Relaxed point defects in TiAl3 (I4/mmm)

Each is one defect in a periodic cell, named by the atoms that it adds and removes. Nearby atoms may have rearranged, and its site needn't be the most stable one. Unless it was free, the lattice is the bulk crystal's, which may come from another functional.

Ba in place of one Ti atom (Al48BaTi15), relaxed in r2SCAN:
64
Lattice="7.6478 7.6478 0 0 -7.6478 8.5617 15.2957 -15.2957 17.1234" pbc="T T T"
Ba 0 0 0
Al 2.013 2.013 0
Ti 3.824 3.824 0
Al 5.634 5.634 0
Al 2.051 0 2.213
Al 7.648 5.596 2.213
Al 0 -3.824 4.281
Al 3.824 -3.824 4.281
Ti 1.907 -1.907 4.265
Ti 5.741 -1.907 4.297
Al 3.824 0 4.281
Al 7.648 0 4.347
Ti 9.555 1.907 4.297
Al 7.648 -2.051 6.348
Al 9.699 0 6.348
Al 3.849 -5.719 6.403
Al 1.929 -3.799 6.403
Al 5.719 -3.849 6.403
Al 3.799 -1.929 6.403
Ti 3.838 -7.648 8.562
Ti 7.648 -7.648 8.562
Al 5.739 -5.739 8.562
Al 9.557 -5.739 8.562
Ti 7.648 -3.838 8.562
Ti 11.472 -3.824 8.562
Al 9.661 -2.013 8.562
Al 13.387 -1.909 8.562
Al 7.648 -9.558 10.711
Al 5.737 -7.648 10.711
Al 9.558 -7.648 10.711
Al 7.648 -5.737 10.711
Al 11.447 -5.719 10.72
Al 9.577 -3.849 10.72
Al 13.367 -3.799 10.72
Al 11.496 -1.929 10.72
Al 7.648 -11.472 12.843
Al 11.472 -11.472 12.843
Al 11.472 -7.648 12.843
Ti 13.389 -5.741 12.826
Ti 9.555 -9.555 12.859
Al 11.447 -13.367 14.965
Al 9.577 -11.496 14.965
Al 13.367 -11.447 14.965
Al 11.496 -9.577 14.965
Al 15.296 -9.558 14.974
Al 13.385 -7.648 14.974
Al 17.206 -7.648 14.974
Al 15.296 -5.737 14.974
Ti 11.458 -15.296 17.123
Al 13.282 -13.282 17.123
Ti 15.296 -11.458 17.123
Al 17.205 -9.557 17.123
Al 13.244 -15.296 19.337
Al 19.144 -13.367 19.282
Al 15.296 -13.244 19.337
Al 21.015 -11.496 19.282
Al 17.225 -11.447 19.282
Al 19.095 -9.577 19.282
Al 15.296 -15.296 21.338
Ti 13.389 -17.202 21.388
Ti 17.202 -13.389 21.388
Ti 21.037 -13.389 21.42
Al 15.296 -20.892 23.472
Al 20.892 -15.296 23.472

Ba in place of one Al atom (Al47BaTi16, net moment 1.7 μB), relaxed in r2SCAN:
64
Lattice="7.6478 7.6478 0 0 -7.6478 8.5617 15.2957 -15.2957 17.1234" pbc="T T T"
Ti 3.824 3.824 0
Al 1.997 0 2.017
Al 7.648 5.65 2.017
Al 3.838 1.925 2.127
Al 5.723 3.809 2.127
Al 3.824 -3.824 4.281
Ti 1.989 -1.989 4.281
Ti 5.73 -1.918 4.281
Al 7.648 0 4.281
Ti 9.566 1.918 4.281
Al 3.809 -5.723 6.434
Al 1.925 -3.838 6.434
Al 5.723 -3.809 6.434
Al 3.838 -1.925 6.434
Al 7.648 -1.908 6.422
Al 5.739 0 6.422
Al 9.556 0 6.422
Al 7.648 1.908 6.422
Al 1.92 -5.727 8.517
Al 5.727 -1.92 8.517
Al 9.568 -1.92 8.517
Ti 3.824 -7.648 8.562
Al 5.727 -5.727 8.606
Al 9.568 -5.727 8.606
Ti 7.648 -3.824 8.562
Ti 11.472 -3.824 8.562
Al 13.375 -1.92 8.606
Al 7.648 -9.556 10.701
Al 5.739 -7.648 10.701
Al 9.556 -7.648 10.701
Al 7.648 -5.739 10.701
Al 11.457 -5.723 10.689
Al 9.572 -3.838 10.689
Al 13.371 -3.809 10.689
Al 11.486 -1.925 10.689
Al 11.472 -11.472 12.843
Ti 9.566 -9.566 12.843
Ti 13.307 -9.637 12.843
Al 11.482 -7.648 12.843
Ba 15.296 -7.648 12.843
Ti 13.307 -5.659 12.843
Ti 17.285 -5.659 12.843
Al 15.296 -3.835 12.843
Al 11.486 -13.371 14.996
Al 9.572 -11.457 14.996
Al 13.371 -11.486 14.996
Al 11.457 -9.572 14.996
Al 7.648 -13.298 15.106
Al 15.296 -9.645 15.106
Al 13.298 -7.648 15.106
Al 17.293 -7.648 15.106
Ti 11.472 -15.296 17.123
Ti 15.296 -15.296 17.15
Al 13.375 -13.375 17.079
Ti 15.296 -11.472 17.123
Ti 15.296 -7.648 17.097
Al 17.216 -9.568 17.168
Al 13.298 -15.296 19.14
Al 15.296 -13.298 19.14
Al 17.22 -11.457 19.251
Al 19.105 -9.572 19.251
Al 15.296 -19.109 21.404
Al 19.109 -15.296 21.404
Ti 21.025 -13.377 21.404
